Relaxed point defects in KAlO2 (Pbca)

Each is one defect in a periodic cell, named by the atoms that it adds and removes. Nearby atoms may have rearranged, and its site needn't be the most stable one. Unless it was free, the lattice is the bulk crystal's, which may come from another functional.

Zn in place of one Al atom (Al31K32O64Zn, charge -1), relaxed in r2SCAN:
128
Lattice="10.836 0 0 0 10.8847 0 0 0 15.4707" pbc="T T T"
O 2.319 2.337 0.235
O 5.818 7.725 0.215
O 0.382 7.754 0.217
O 7.722 2.378 0.289
K 1.355 10.772 0.931
Al 3.891 2.597 0.973
Al 9.309 2.612 1.005
K 1.32 5.296 1.004
K 6.732 5.291 0.975
Al 4.265 8.026 0.966
Al 9.651 8.031 0.964
K 6.817 10.773 0.979
O 4.456 1.062 1.613
O 9.856 1.065 1.637
O 3.684 6.499 1.617
O 9.042 6.506 1.592
O 3.779 3.736 2.296
O 9.258 3.766 2.319
O 4.448 9.172 2.272
O 9.763 9.177 2.276
K 1.636 8.087 2.804
K 1.115 2.515 2.873
K 6.501 2.601 2.938
Al 4.024 5.362 2.913
Al 9.444 5.411 2.913
K 7.036 8.039 2.881
Al 4.119 10.785 2.887
Al 9.526 10.792 2.917
O 2.445 0.053 3.366
O 5.676 5.601 3.447
O 0.234 5.828 3.418
O 7.878 0.168 3.462
O 10.607 0.13 4.269
O 5.16 0.191 4.266
O 2.955 5.66 4.263
O 8.374 5.663 4.28
Al 1.286 5.397 4.769
Al 6.732 5.376 4.831
Al 1.431 10.727 4.8
Al 6.802 10.809 4.826
K 3.697 2.597 4.941
K 9.307 2.556 4.923
K 9.776 8.036 4.873
K 4.296 8.051 4.87
O 0.944 3.755 5.194
O 1.624 9.065 5.353
O 7.045 9.184 5.439
O 6.523 3.755 5.453
O 1.888 0.917 6.068
O 7.131 1.065 6.114
O 0.979 6.452 6.148
O 6.34 6.523 6.099
Zn 1.156 2.617 6.742
Al 1.532 8.01 6.743
K 9.507 10.72 6.735
Al 6.575 2.603 6.769
K 9.499 5.22 6.755
K 3.971 5.302 6.793
Al 6.941 8.038 6.757
K 4.163 10.772 6.794
O 10.28 2.182 7.545
O 4.99 2.362 7.468
O 8.514 7.748 7.481
O 3.105 7.792 7.493
O 0.385 8.571 7.953
O 5.82 8.569 8.001
O 7.643 3.098 8.064
O 2.343 3.241 8.138
K 1.329 0.216 8.604
K 6.762 0.169 8.725
K 1.332 5.571 8.723
K 6.828 5.57 8.672
Al 4.241 8.309 8.723
Al 9.66 8.286 8.699
Al 9.229 2.799 8.762
Al 3.917 2.892 8.758
O 9.828 4.341 9.393
O 4.566 4.396 9.425
O 3.672 9.84 9.377
O 9.079 9.804 9.378
O 9.798 7.134 10.012
O 3.874 1.726 10.076
O 9.079 1.695 10.128
O 4.345 7.17 10.051
K 1.089 2.829 10.537
K 6.517 2.863 10.644
Al 9.511 5.521 10.644
K 1.609 8.328 10.555
K 7.037 8.271 10.583
Al 4.046 0.088 10.66
Al 9.427 0.064 10.665
Al 4.119 5.541 10.665
O 2.464 5.254 11.186
O 7.857 5.303 11.183
O 0.261 10.73 11.166
O 5.687 10.669 11.212
O 10.575 5.286 12.022
O 2.972 10.73 12.029
O 5.146 5.33 12.075
O 8.397 10.637 12.058
Al 1.315 0.095 12.543
Al 1.396 5.532 12.546
Al 6.749 0.06 12.576
K 3.795 2.866 12.592
K 9.239 2.855 12.597
Al 6.813 5.55 12.566
K 4.33 8.288 12.603
K 9.75 8.259 12.597
O 1.659 7.162 13.146
O 1.059 1.716 13.165
O 6.527 1.692 13.189
O 7.099 7.172 13.158
O 1.727 4.4 13.848
O 7.173 4.386 13.832
O 0.967 9.829 13.827
O 6.363 9.831 13.875
K 4.034 0.137 14.503
K 9.459 0.146 14.51
Al 1.173 2.858 14.485
Al 6.605 2.858 14.493
K 4.066 5.568 14.52
K 9.517 5.56 14.509
Al 1.534 8.293 14.476
Al 6.96 8.296 14.487
O 5.022 3.116 15.203
O 10.437 3.102 15.222
O 3.098 8.561 15.233
O 8.53 8.582 15.205

Zn in place of one Al atom (Al31K32O64Zn, charge +1, atomic moments summing to 1.8 μB), relaxed in r2SCAN:
128
Lattice="10.836 0 0 0 10.8847 0 0 0 15.4707" pbc="T T T"
O 2.329 2.333 0.238
O 5.815 7.749 0.242
O 0.393 7.772 0.244
O 7.733 2.343 0.256
K 1.337 5.319 0.944
K 6.752 5.308 0.95
K 1.368 10.765 0.919
Al 3.899 2.598 0.972
Al 9.305 2.594 0.985
Al 4.251 8.031 0.975
Al 9.662 8.04 0.981
K 6.81 10.766 0.96
O 4.466 1.067 1.621
O 9.867 1.059 1.632
O 3.672 6.506 1.634
O 9.092 6.508 1.632
O 3.786 3.737 2.297
O 9.211 3.737 2.309
O 4.388 9.174 2.291
O 9.779 9.177 2.306
K 1.11 2.566 2.77
K 1.629 8.072 2.807
K 6.513 2.605 2.87
Al 4.05 5.36 2.903
Al 9.435 5.363 2.91
K 7.031 8.049 2.856
Al 4.114 10.796 2.89
Al 9.517 10.8 2.911
O 2.443 0.129 3.387
O 5.701 5.609 3.435
O 0.262 5.653 3.426
O 7.871 0.178 3.455
O 5.149 0.178 4.28
O 10.58 0.17 4.289
O 3.003 5.623 4.289
O 8.405 5.617 4.3
K 3.792 2.59 4.845
K 9.226 2.581 4.848
Al 1.347 5.395 4.779
Al 6.747 5.368 4.821
Al 1.399 10.768 4.761
Al 6.8 10.807 4.817
K 4.338 8.047 4.853
K 9.727 8.039 4.863
O 1.001 3.715 5.202
O 6.498 3.748 5.446
O 1.641 9.161 5.423
O 7.051 9.186 5.435
O 1.833 0.968 6.085
O 7.137 1.061 6.111
O 0.985 6.476 6.106
O 6.385 6.513 6.099
Zn 1.139 2.638 6.74
Al 6.564 2.591 6.748
K 9.465 10.708 6.744
K 4.062 5.341 6.781
K 9.453 5.308 6.778
Al 1.539 8.021 6.758
Al 6.952 8.043 6.756
K 4.168 10.731 6.779
O 10.283 2.282 7.512
O 4.974 2.356 7.457
O 3.114 7.782 7.479
O 8.527 7.777 7.482
O 7.668 3.086 8.03
O 0.396 8.553 7.971
O 5.819 8.557 7.995
O 2.294 3.23 8.124
K 1.319 0.14 8.679
K 6.76 0.134 8.722
Al 3.903 2.85 8.746
K 6.802 5.597 8.704
Al 4.243 8.299 8.72
Al 9.662 8.298 8.716
Al 9.227 2.853 8.798
K 1.333 5.644 8.757
O 4.466 4.386 9.388
O 9.849 4.381 9.376
O 3.664 9.83 9.366
O 9.099 9.832 9.366
O 3.804 1.702 10.049
O 9.784 7.15 10.031
O 4.347 7.152 10.037
O 9.154 1.711 10.108
K 1.079 2.853 10.65
K 1.611 8.315 10.618
K 7.039 8.287 10.608
Al 4.032 0.069 10.659
Al 9.443 0.071 10.67
K 6.505 2.846 10.675
Al 4.094 5.54 10.669
Al 9.511 5.535 10.658
O 2.447 5.265 11.184
O 7.857 5.284 11.173
O 0.27 10.731 11.173
O 5.683 10.7 11.19
O 5.159 5.27 12.03
O 10.572 5.274 12.026
O 2.972 10.717 12.03
O 8.391 10.678 12.043
Al 1.319 0.085 12.558
Al 6.74 0.068 12.568
K 3.796 2.834 12.631
K 9.235 2.843 12.642
Al 1.389 5.527 12.559
Al 6.815 5.528 12.559
K 4.321 8.286 12.616
K 9.74 8.269 12.616
O 1.061 1.703 13.179
O 6.488 1.693 13.182
O 1.65 7.149 13.165
O 7.066 7.149 13.169
O 1.745 4.381 13.836
O 7.176 4.373 13.825
O 0.96 9.815 13.827
O 6.373 9.816 13.849
K 4.042 0.124 14.513
K 9.458 0.125 14.511
Al 6.6 2.85 14.49
Al 1.18 2.852 14.491
K 4.084 5.573 14.509
K 9.513 5.566 14.514
Al 1.534 8.289 14.485
Al 6.951 8.287 14.493
O 5.03 3.127 15.214
O 10.451 3.114 15.235
O 3.102 8.554 15.227
O 8.52 8.557 15.226
